Relaxed structures: amorphous Ti43Pb35Hf12Nb10 oxide

A learned potential made each cell by melting and quenching, and DFT then relaxed it at 0 K.

A cell of the glass, with its volume free (Hf4Nb4O63Pb13Ti16), relaxed in r2SCAN+rVV10:
100
Lattice="11.2167 0 0 0 11.2167 0 0 0 11.2167" pbc="T T T"
O 8.194 5.879 0.047
Ti 9.295 4.31 0.105
Pb 3.39 7.461 0.272
Pb 9.888 1.038 0.36
O 8.317 2.853 0.637
O 9.692 8.071 0.662
O 5.595 2.297 0.759
O 2.745 3.968 0.765
O 0.125 2.89 0.9
O 1.024 9.322 0.932
Ti 4.465 4.11 1.18
Hf 2.728 10.745 1.394
O 3.209 1.501 1.49
Ti 8.822 6.775 1.725
O 9.674 4.956 1.783
O 4.663 5.805 1.75
Ti 1.613 2.279 1.934
O 4.843 10.905 1.911
Ti 10.838 8.73 2.014
O 7.366 7.497 2.349
O 9.972 10.234 2.435
O 1.024 0.558 2.463
Nb 5.224 1.4 2.486
O 3.101 9.128 2.528
Pb 0.618 5.387 2.943
O 10.223 7.198 2.92
O 4.69 3.401 2.972
Pb 7.503 10.085 3.028
O 6.941 1.221 3.055
O 1.869 3.087 3.49
Pb 5.316 6.945 3.484
Pb 8.602 3.227 3.71
O 0.645 8.92 3.812
O 2.872 7.101 4.073
Hf 11.069 10.94 4.131
Ti 2.626 8.958 4.225
O 4.246 1.327 4.294
O 8.409 5.512 4.413
O 10.628 4.166 4.683
O 8.997 10.791 4.664
Hf 3.659 3.348 4.803
O 4.213 9.788 4.921
O 1.851 10.745 4.852
O 10.937 1.518 5.018
O 4.307 5.297 5.247
O 0.46 6.41 5.163
O 7.072 9.116 5.281
O 7.127 3.315 5.503
O 2.005 4.412 5.52
Ti 9.775 5.729 5.499
Ti 3.22 0.43 5.572
Ti 0.605 2.987 5.664
Ti 2.609 6.122 5.684
O 9.482 7.699 5.774
Ti 0.157 8.145 5.839
O 2.308 1.986 5.952
Ti 8.768 9.487 5.951
O 10.814 9.919 6.014
O 2.122 8.232 6.189
O 6.482 0.448 6.306
Pb 6.602 5.722 6.289
Hf 5.521 9.787 6.426
O 4.771 2.952 6.531
O 5.174 7.814 6.837
Nb 6.579 2.169 6.872
O 3.984 11.072 7.129
O 9.235 5.106 7.169
O 11.157 3.18 7.316
O 8.47 2.256 7.545
O 2.542 6.077 7.553
O 0.152 7.59 7.604
O 8.527 10.116 7.624
Pb 10.339 0.538 7.706
Nb 2.054 7.848 8.196
Ti 9.442 3.581 8.364
O 5.598 5.561 8.423
O 1.914 9.854 8.516
Pb 4.127 3.934 8.574
Ti 5.529 7.723 8.641
O 5.763 9.637 8.61
O 5.98 2.436 8.769
O 7.347 7.232 8.803
O 3.696 7.732 9.162
Pb 4.229 0.044 9.4
Pb 9.935 7.062 9.38
O 10.208 2.231 9.602
O 8.017 3.992 9.61
Pb 7.866 9.777 9.808
O 10.477 10.225 9.763
O 10.517 4.807 9.919
O 1.15 7.826 9.927
Pb 1.052 3.224 10.017
Ti 6.634 5.769 10.123
Nb 1.022 9.915 10.215
O 7.437 0.822 10.346
Ti 6.875 2.484 10.556
O 5.647 7.172 10.65
O 5.572 4.391 10.78
O 1.461 0.416 10.868
O 3.288 9.774 10.941

A cell of the glass, with its volume free (Hf5Nb4O65Pb13Ti16), relaxed in r2SCAN+rVV10:
103
Lattice="11.3769 0 0 0 11.3769 0 0 0 11.3769" pbc="T T T"
O 5.425 1.409 0.074
Pb 2.498 2.258 0.425
O 4.609 4.907 0.384
O 9.789 5.65 0.506
Ti 5.722 8.917 0.585
Pb 8.753 7.752 0.677
O 0.081 3.209 0.756
Pb 0.618 6.005 0.81
O 1.599 10.328 0.944
O 4.069 9.429 0.992
O 10.659 0.884 1.146
Ti 8.294 4.455 1.139
O 7.009 3.001 1.195
Hf 11.005 10.279 1.252
O 7.104 9.905 1.421
O 11.086 8.125 1.636
O 6.117 7.561 1.927
Ti 5.615 1.829 2.008
O 3.852 1.23 2.095
Pb 3.941 6.241 2.057
O 9.444 3.618 2.414
Ti 11.239 2.493 2.507
O 7.888 5.455 2.65
O 9.443 9.959 2.707
O 1.554 1.829 2.776
O 2.616 4.272 2.785
O 6.748 0.721 2.948
Pb 2.847 10.65 3.05
Ti 7.644 10.368 3.054
O 5.085 3.005 3.303
O 0.404 10.213 3.304
O 0.051 6.129 3.499
Ti 6.882 6.887 3.5
O 10.152 1.399 3.639
Ti 3.246 2.685 3.591
Ti 9.73 5.113 3.672
O 5.451 5.782 3.677
Hf 10.848 8.108 3.651
O 9.111 7.038 3.916
O 11.354 3.729 3.965
O 6.912 8.996 3.966
Pb 8.023 2.129 4.326
Ti 10.444 11.101 4.273
Hf 1.57 5.005 4.53
O 3.429 1 4.849
O 8.526 11.228 4.812
O 2.971 6.394 5.024
O 1.024 8.126 5.007
O 2.889 3.543 5.195
O 4.194 8.852 5.194
O 9.16 4.637 5.293
O 10.1 9.198 5.253
O 6.719 7 5.493
Pb 4.847 5.181 5.783
Ti 2.746 8.112 5.888
Hf 6.125 8.982 5.928
O 5.803 11.009 5.983
O 11.035 11.346 5.961
O 5.68 2.519 6.242
Nb 4.621 0.994 6.281
O 0.69 5.032 6.319
Ti 0.204 9.2 6.497
Pb 10.677 3.409 6.632
Pb 8.746 6.923 6.568
Ti 9.093 10.704 6.633
O 1.907 9.774 6.684
O 7.906 9.322 6.861
O 8.562 0.757 7.475
O 3.029 7.434 7.591
O 0.158 7.695 7.607
Pb 7.342 2.804 7.773
O 5.608 8.325 7.764
O 10.374 9.915 7.913
O 3.941 0.789 8.014
Pb 1.392 0.314 8.287
Pb 1.4 5.786 8.434
O 7.733 5.405 8.465
O 10.408 4.763 8.63
O 4.633 5.841 8.985
Nb 4.388 7.736 9.013
O 6.399 1.117 9.149
O 3.97 9.798 9.317
Hf 10.872 8.518 9.426
Pb 8.078 10.649 9.597
O 11.264 1.63 9.75
Nb 9.047 5.412 9.709
O 9.152 7.375 9.666
O 1.116 9.824 9.689
Ti 4.874 0.185 9.825
O 6.228 3.628 9.828
O 0.376 6.953 10.209
Ti 5.688 5.336 10.456
O 2.903 7.842 10.462
O 3.107 0.342 10.569
O 5.612 7.552 10.623
O 5.982 10.297 10.574
O 8.884 3.544 10.718
O 8.503 1.118 10.842
Ti 6.979 2.225 10.783
Nb 2.666 9.675 10.805
O 10.051 9.64 10.989
Ti 10.255 2.069 11.061
O 7.415 5.622 11.235

A cell of the glass, with its volume free (Hf4Nb4O63Pb13Ti16), relaxed in r2SCAN+rVV10:
100
Lattice="11.4198 0 0 0 11.4198 0 0 0 11.4198" pbc="T T T"
O 6.539 9.314 0.23
Pb 2.863 7.838 0.268
O 9.769 2.871 0.45
Ti 2.74 4.222 0.664
O 0.928 11.075 0.693
Ti 8.334 1.658 0.752
Ti 6.197 7.687 0.812
Pb 10.68 9.145 0.808
O 9.725 0.239 0.888
Hf 11.394 1.524 0.977
O 7.034 2.912 1.383
O 1.043 3.543 1.493
O 2.556 5.933 1.538
O 3.596 10.216 1.616
O 4.648 7.292 1.787
Pb 7.685 5.025 1.884
O 7.434 0.571 2.137
O 9.83 7.128 2.07
Nb 1.984 10.769 2.236
O 3.642 3.716 2.303
O 7.188 7.588 2.363
O 1.467 1.258 2.507
Pb 0.138 5.596 2.542
O 8.914 9.635 2.646
O 9.92 1.735 2.743
O 0.875 9.259 2.688
Pb 5.756 10.189 2.675
Ti 3.987 5.851 2.968
Ti 9.026 11.407 3.133
Ti 8.813 7.929 3.259
Hf 2.145 2.961 3.434
O 5.621 5.204 3.395
O 4.709 0.749 3.504
O 9.364 4.553 3.455
Pb 6.5 2.129 3.65
Ti 10.034 2.997 4.022
O 2.344 5.019 3.996
O 0.354 3.357 4.35
O 2.123 10.829 4.279
O 10.47 11.094 4.362
O 7.891 0.243 4.549
O 3.759 6.978 4.541
O 10.35 8.238 4.645
O 4.557 9.84 4.743
Hf 0.411 9.65 4.764
O 8.186 7.074 4.935
Ti 3.729 0.309 4.964
O 2.914 2.017 5.012
Ti 2.012 6.246 5.345
O 0.073 5.946 5.445
O 1.749 8.17 5.464
O 9.526 2.398 5.644
Pb 6.123 6.083 5.561
Ti 3.597 8.753 5.737
Nb 9.826 6.782 5.986
Pb 9.275 0.259 6.335
O 4.731 0.708 6.502
O 0.244 10.389 6.645
Pb 11.132 3.766 6.743
O 6.61 3.871 6.688
O 9.09 5.148 6.671
O 2.485 5.419 6.788
O 4.728 7.955 6.906
O 2.993 10.209 6.882
Pb 4.309 3.143 6.994
O 9.981 7.671 7.566
Nb 7.821 4.166 8.11
Ti 3.981 11.388 8.073
Ti 1.18 10.06 8.155
O 9.025 2.837 8.38
O 1.795 3.243 8.482
O 0.458 5.911 8.544
O 6.524 6.341 8.483
O 1.656 8.301 8.46
Ti 2.134 5.045 8.741
Hf 5.49 8.271 8.697
O 4.046 5.048 8.753
O 4.044 1.695 8.873
O 7.401 8.668 8.867
O 5.03 10.233 8.923
O 2.178 0.048 8.973
O 8.889 5.4 9.26
Nb 11.375 7.682 9.259
O 11.204 9.705 9.274
O 6.505 3.886 9.547
Ti 8.109 7.007 9.614
Ti 2.161 1.853 9.707
Ti 5.36 5.398 9.934
Pb 10.613 3.86 10.082
O 4.767 7.321 10.321
O 9.549 7.868 10.256
Pb 8.216 10.36 10.305
O 0.436 1.799 10.435
O 2.037 5.064 10.538
O 7.547 1.144 10.673
O 0.537 7.389 10.966
Pb 5.428 2.284 11.05
O 7.088 6.458 11.104
O 2.889 2.423 11.233
O 4.617 4.631 11.402

A cell of the glass, with its volume free (Hf4Nb4O63Pb13Ti16), relaxed in r2SCAN+rVV10:
100
Lattice="11.3111 0 0 0 11.3111 0 0 0 11.3111" pbc="T T T"
Nb 8.611 0.454 0.12
O 3.638 5.969 0.113
O 6.998 10.674 0.21
O 0.843 9.672 0.314
Pb 10.541 4.163 0.422
Hf 10.24 8.734 0.383
O 3.239 8.72 0.547
O 11.07 6.561 0.616
O 8.374 7.93 0.616
O 4.279 3.313 0.713
O 8.5 5.321 0.729
O 10.344 1.278 0.831
O 5.902 7.967 1.14
Pb 5.204 0.878 1.258
O 7.79 1.639 1.349
Ti 2.66 3.267 1.377
O 6.019 5.291 1.446
O 2.573 1.479 1.611
Hf 7.513 3.663 1.647
O 9.167 10.273 1.632
Ti 7.462 6.544 1.667
Hf 7.319 9.419 1.819
Nb 1.77 9.274 1.903
O 0.968 4.637 2.303
Ti 0.278 6.666 2.314
O 11.137 8.499 2.303
O 9.489 3.463 2.523
O 2.007 7.465 2.53
O 3.309 10.326 2.596
O 6.185 2.87 2.932
O 0.901 10.852 2.867
Pb 10.247 0.89 3.036
Pb 4.032 6.367 3.049
O 6.093 10.422 3.042
O 7.617 7.822 3.093
O 3.227 3.827 3.178
O 7.781 5.273 3.221
Ti 2.278 0.717 3.389
O 10.336 6.207 3.549
O 1.118 2.133 3.711
O 4.066 1.395 3.882
Ti 4.872 3.223 4.006
Ti 1.37 4.01 3.964
Ti 9.316 4.531 4.066
Ti 4.589 10.104 4.102
O 4.542 8.389 4.536
O 5.156 4.988 4.672
O 2.166 5.595 4.755
O 11.138 4.164 4.977
O 2.806 10.989 5.011
O 8.236 3.356 5.073
Pb 6.855 6.58 5.05
Pb 10.076 7.761 5.345
O 1.4 8.502 5.257
Pb 7.324 1.167 5.513
O 5.417 2.482 5.65
O 5.277 10.881 5.66
O 9.058 5.565 5.786
Ti 4.038 1.108 5.949
Ti 1.865 6.888 6
O 2.645 2.304 6.12
Ti 1.566 10.092 6.308
O 0.653 0.323 6.35
O 0.191 6.453 6.671
O 10.317 2.679 6.887
Ti 8.094 4.069 6.875
Pb 4.425 4.546 6.949
Ti 10.83 4.647 6.885
O 3.287 6.874 7.089
Pb 4.865 8.682 7.131
O 6.661 5.064 7.194
Hf 0.956 2.035 7.344
O 2.985 9.953 7.406
O 7.758 2.338 7.473
O 1.069 4.123 7.643
O 8.682 8.316 7.639
O 0.176 9.344 7.562
O 4.708 1.242 7.71
O 9.171 11.12 7.726
Ti 9.345 1.512 8.245
O 9.421 4.706 8.16
Nb 9.895 9.395 8.497
O 2.313 1.729 8.846
O 11.064 1.521 8.978
Ti 4.045 1.905 9.219
Pb 8.325 6.479 9.427
O 4.253 3.843 9.452
O 4.516 8.555 9.511
Pb 2.176 5.108 9.704
O 10.267 7.959 9.784
Pb 2.847 10.084 9.793
O 8.531 1.52 9.924
O 5.874 6.25 10.194
O 9.701 10.316 10.348
O 4.238 0.588 10.428
Pb 0.89 1.007 10.892
O 6.755 3.537 11.02
Ti 5.348 4.593 10.96
Nb 4.628 7.563 11.099
O 1.594 3.477 11.177

A cell of the glass, with its volume free (Hf5Nb2O60Pb13Ti16), relaxed in r2SCAN+rVV10:
96
Lattice="11.2444 0 0 0 11.2444 0 0 0 11.2444" pbc="T T T"
O 1.829 3.92 0.016
O 6.994 9.617 0.095
O 0.331 6.266 0.293
O 9.608 4.438 0.372
O 9.663 10.52 0.433
O 3.311 10.352 0.699
Pb 4.748 8.384 0.773
O 9.659 7.796 0.907
Ti 8.386 9.1 1.238
O 5.021 2.392 1.278
Pb 7.486 5.575 1.337
Ti 0.562 7.85 1.414
O 9.31 1.806 1.633
Pb 3.569 4.259 1.67
O 2.346 7.679 1.682
Ti 10.158 0.265 2.096
Pb 11.024 4.571 2.09
O 7.165 7.917 2.071
O 0.556 0.94 2.212
O 4.601 6.387 2.297
Pb 5.919 0.369 2.543
O 0.235 9.51 2.569
O 8.437 10.314 2.572
Pb 2.331 10.765 2.838
O 4.723 8.995 2.923
O 0.104 7.008 3.094
O 8.999 4.441 3.334
Nb 3.284 7.198 3.495
Ti 6.183 7.954 3.707
O 10.015 0.247 4.116
Ti 0.141 8.525 4.133
O 2.492 5.686 4.163
O 2.171 8.641 4.222
O 4.79 1.176 4.285
O 7.073 6.343 4.332
O 7.352 0.681 4.433
O 9.558 8.702 4.451
Pb 11.098 2.114 4.598
O 6.868 9.283 4.603
Ti 8.571 10.322 4.55
Nb 7.874 4.747 4.76
O 6.607 3.365 4.934
O 4.675 7.324 4.873
Pb 3.184 2.383 5.009
O 1.535 0.76 5.477
Ti 6.308 1.616 5.57
O 0.315 9.131 6.017
O 8.887 4.886 6.268
Pb 4.325 9.07 6.25
O 0.333 5.338 6.411
Pb 2.552 5.347 6.443
O 8.611 10.3 6.432
O 5.548 11.209 6.574
O 4.563 2.289 6.756
O 10.42 2.673 6.804
Pb 9.518 8.122 6.898
Hf 1.138 10.665 6.962
O 7.467 1.502 7.069
O 2.659 7.502 7.084
Ti 10.436 4.502 7.436
Ti 6.998 10.409 7.447
O 6.426 8.774 7.472
O 2.954 0.146 7.865
O 10.831 0.165 7.87
Ti 4.542 0.959 8.011
Hf 9.25 1.539 7.994
O 6.404 5.01 8.274
O 9.431 5.776 8.596
Ti 1.974 7.758 8.718
O 1.133 9.49 8.684
O 8.828 3.276 8.93
O 0.429 4.161 8.916
O 8.37 10.936 8.936
O 5.771 10.986 9.046
O 0.42 6.861 9.131
Ti 7.838 4.895 9.234
O 2.742 5.957 9.352
O 9.724 8.729 9.361
Pb 5.065 6.37 9.485
O 4.474 2.022 9.586
Pb 1.858 2.248 9.559
O 3.251 8.605 9.784
Hf 10.636 10.516 9.873
O 10.013 1.349 9.978
Ti 1.255 5.258 10.129
Hf 9.892 6.99 10.238
Ti 7.104 11.045 10.242
O 1.19 0.248 10.37
O 7.842 6.42 10.438
Ti 2.22 9.968 10.584
O 7.198 3.85 10.799
Ti 5.505 2.895 10.893
O 7.109 1.428 10.998
O 4.741 4.587 10.989
Hf 8.899 2.615 11.094
O 0.704 9.083 11.173

A cell of the glass, with its volume free (Hf5Nb4O65Pb13Ti16), relaxed in r2SCAN+rVV10:
103
Lattice="11.3336 0 0 0 11.3336 0 0 0 11.3336" pbc="T T T"
Nb 1.614 1.659 0.063
O 3.92 4.472 0.122
O 9.392 3.556 0.184
O 4.972 1.398 0.282
O 8.567 5.928 0.266
O 11.092 1.744 0.352
Ti 5.208 3.246 0.566
O 1.882 11.269 0.552
O 6.964 3.857 0.666
Pb 1.279 5.209 1.439
O 2.223 2.637 1.567
Pb 6.044 6.901 1.685
Pb 9.605 0.575 1.808
Pb 5.287 11.089 1.892
Hf 8.873 4.271 1.973
O 3.407 9.812 2.113
O 4.935 3.351 2.371
O 0.345 9.079 2.414
Ti 1.588 10.384 2.391
Pb 9.596 7.795 2.51
O 10.623 4.902 2.595
O 0.495 0.471 2.827
O 8.814 2.506 2.851
O 7.451 5.37 2.989
O 5.505 8.589 3.146
O 4.68 5.901 3.173
O 4.043 1.052 3.303
Nb 3.054 2.675 3.425
O 2.267 7.505 3.431
O 2.302 4.604 3.502
Hf 5.951 4.317 3.894
Ti 3.836 9.02 3.888
O 9.583 0.271 4.031
O 8.392 8.942 4.096
Ti 3.212 6.186 4.223
O 10.806 7.185 4.284
O 2.038 10.06 4.251
O 1.766 2.015 4.524
O 6.78 2.669 4.517
Ti 0.683 8.477 4.473
Hf 0.153 0.69 4.878
O 4.182 3.455 4.873
Pb 0.1 4.535 4.938
Hf 8.54 1.84 4.961
O 10.512 2.458 5.042
O 7.418 0.12 5.23
O 3.987 7.637 5.202
O 10.938 9.843 5.196
O 4.651 10.014 5.218
Ti 8.869 10.19 5.29
Pb 6.306 8.105 5.363
Pb 5.279 0.953 5.55
O 5.795 5.322 5.683
O 2.902 5.524 6.082
O 1.328 7.827 6.148
O 9.4 5.003 6.262
O 9.768 0.448 6.491
Ti 4.492 4.411 6.532
O 8.285 9.351 6.843
Pb 2.721 9.868 6.825
O 1.073 0.823 6.872
O 8.048 2.551 6.945
Pb 10.003 7.369 6.891
O 5.395 2.95 7.199
Ti 2.073 6.595 7.381
Ti 9.073 3.982 7.628
O 0.551 5.625 7.562
O 2.824 3.384 7.746
Nb 10.745 0.418 8.096
O 3.594 0.568 8.142
Ti 2.221 1.722 8.148
O 10.517 2.745 8.102
O 4.675 5.435 8.208
Ti 6.702 2.535 8.397
O 7.388 4.726 8.38
O 2.717 8.128 8.363
O 11.137 9.999 8.37
O 5.719 8.099 8.506
Ti 6.412 6.359 8.705
O 6.278 0.79 8.806
Pb 7.544 9.59 8.934
O 8.195 7.218 8.975
O 10.914 7.333 9.033
O 9.783 4.825 9.343
O 0.863 1.205 9.406
O 2.25 5.755 9.391
Hf 3.633 4.223 9.497
Ti 0.373 5.464 9.526
O 9.688 0.779 9.626
O 8.223 2.83 9.59
Ti 4.695 0.747 9.793
O 5.5 3.203 9.793
O 3.037 2.157 10.037
Nb 10.26 2.672 10.058
Pb 4.082 8.174 10.091
O 4.625 10.404 10.25
O 0.686 3.716 10.322
Pb 0.487 8.983 10.293
O 6.268 5.906 10.377
Ti 9.499 7.064 10.373
Ti 7.809 4.539 10.46
O 9.592 8.701 11.033
O 11.25 6.335 11.122
